Relaxed crystal structures

CsTa3Si6N12 (P-62m), relaxed in r2SCAN:
{"group": "P-62m", "cell": {"a": 5.107, "c": 12.747}, "sites": [["Cs", "1b", 0, 0, 0.5], ["Ta", "1a", 0, 0, 0], ["Ta", "2c", "1/3", "2/3", 0], ["N", "6i", 0.3335, 0, 0.0994], ["Si", "6i", 0.3341, 0, 0.2321], ["N", "6i", 0.6673, 0, 0.2766]]}

CsTa3WSi8N16 (P-6m2), relaxed in r2SCAN:
{"group": "P-6m2", "cell": {"a": 5.871, "c": 12.839}, "sites": [["Cs", "1b", 0, 0, 0.5], ["W", "1a", 0, 0, 0], ["Ta", "3j", 0.5035, 0.4965, 0], ["N", "2i", "2/3", "1/3", 0.1003], ["N", "6n", 0.1668, 0.8332, 0.0974], ["Si", "2i", "2/3", "1/3", 0.2327], ["Si", "6n", 0.167, 0.833, 0.23], ["N", "2h", "1/3", "2/3", 0.2722], ["N", "6n", 0.8341, 0.1659, 0.274]]}

KTa2MoSi6N12 (P-62m), relaxed in r2SCAN:
{"group": "P-62m", "cell": {"a": 5.073, "c": 12.021}, "sites": [["K", "1b", 0, 0, 0.5], ["Mo", "1a", 0, 0, 0], ["Ta", "2c", "1/3", "2/3", 0], ["N", "6i", 0.3334, 0, 0.1052], ["Si", "6i", 0.3346, 0, 0.2458], ["N", "6i", 0.668, 0, 0.2936]]}

KTa2Mo2Si8N16 (Amm2), relaxed in r2SCAN:
{"group": "Amm2", "cell": {"a": 12.092, "b": 5.842, "c": 10.116}, "sites": [["K", "2b", 0.5, 0, -0.0005], ["Mo", "2a", 0, 0, 0.0001], ["Mo", "2a", 0, 0, 0.5], ["Ta", "4d", 0, 0.2496, 0.2505], ["N", "4c", 0.105, 0, 0.3337], ["N", "4c", 0.1036, 0, 0.8339], ["N", "8f", 0.1032, 0.2498, 0.0829], ["Si", "4c", 0.2461, 0, 0.3333], ["Si", "4c", 0.2439, 0, 0.8328], ["Si", "8f", 0.2439, 0.2508, 0.0832], ["N", "4c", 0.2904, 0, 0.1655], ["N", "4c", 0.2887, 0, 0.6663], ["N", "8f", 0.2913, 0.2513, 0.417]]}

KTiW2Si6N12 (P-62m), relaxed in r2SCAN:
{"group": "P-62m", "cell": {"a": 5.028, "c": 11.983}, "sites": [["K", "1b", 0, 0, 0.5], ["Ti", "1a", 0, 0, 0], ["W", "2c", "1/3", "2/3", 0], ["N", "6i", 0.3358, 0, 0.1032], ["Si", "6i", 0.3337, 0, 0.2443], ["N", "6i", 0.6676, 0, 0.293]]}

KTaNbMoSi6N12 (P-6), relaxed in r2SCAN:
{"group": "P-6", "cell": {"a": 5.074, "c": 12.022}, "sites": [["K", "1b", 0, 0, 0.5], ["Mo", "1a", 0, 0, 0], ["Ta", "1c", "1/3", "2/3", 0], ["Nb", "1e", "2/3", "1/3", 0], ["N", "6l", 0.3306, 0.9975, 0.1052], ["Si", "6l", 0.3345, -0.0001, 0.2458], ["N", "6l", 0.668, 0.0002, 0.2936]]}

KTa2Mo2Si8N16 (Cmcm), relaxed in r2SCAN:
{"group": "Cmcm", "cell": {"a": 5.841, "b": 10.115, "c": 24.182}, "sites": [["K", "4a", 0, 0, 0], ["Mo", "4c", 0, 0.0001, 0.25], ["Mo", "4c", 0, 0.5, 0.25], ["Ta", "8g", 0.2496, 0.2505, 0.25], ["N", "8f", 0, 0.3337, 0.1975], ["N", "8f", 0, 0.8339, 0.1981], ["N", "16h", 0.2498, 0.0829, 0.1984], ["Si", "8f", 0, 0.3333, 0.1269], ["Si", "8f", 0, 0.8328, 0.128], ["Si", "16h", 0.2508, 0.0832, 0.128], ["N", "8f", 0, 0.1655, 0.1048], ["N", "8f", 0, 0.6663, 0.1056], ["N", "16h", 0.2513, 0.417, 0.1043]]}
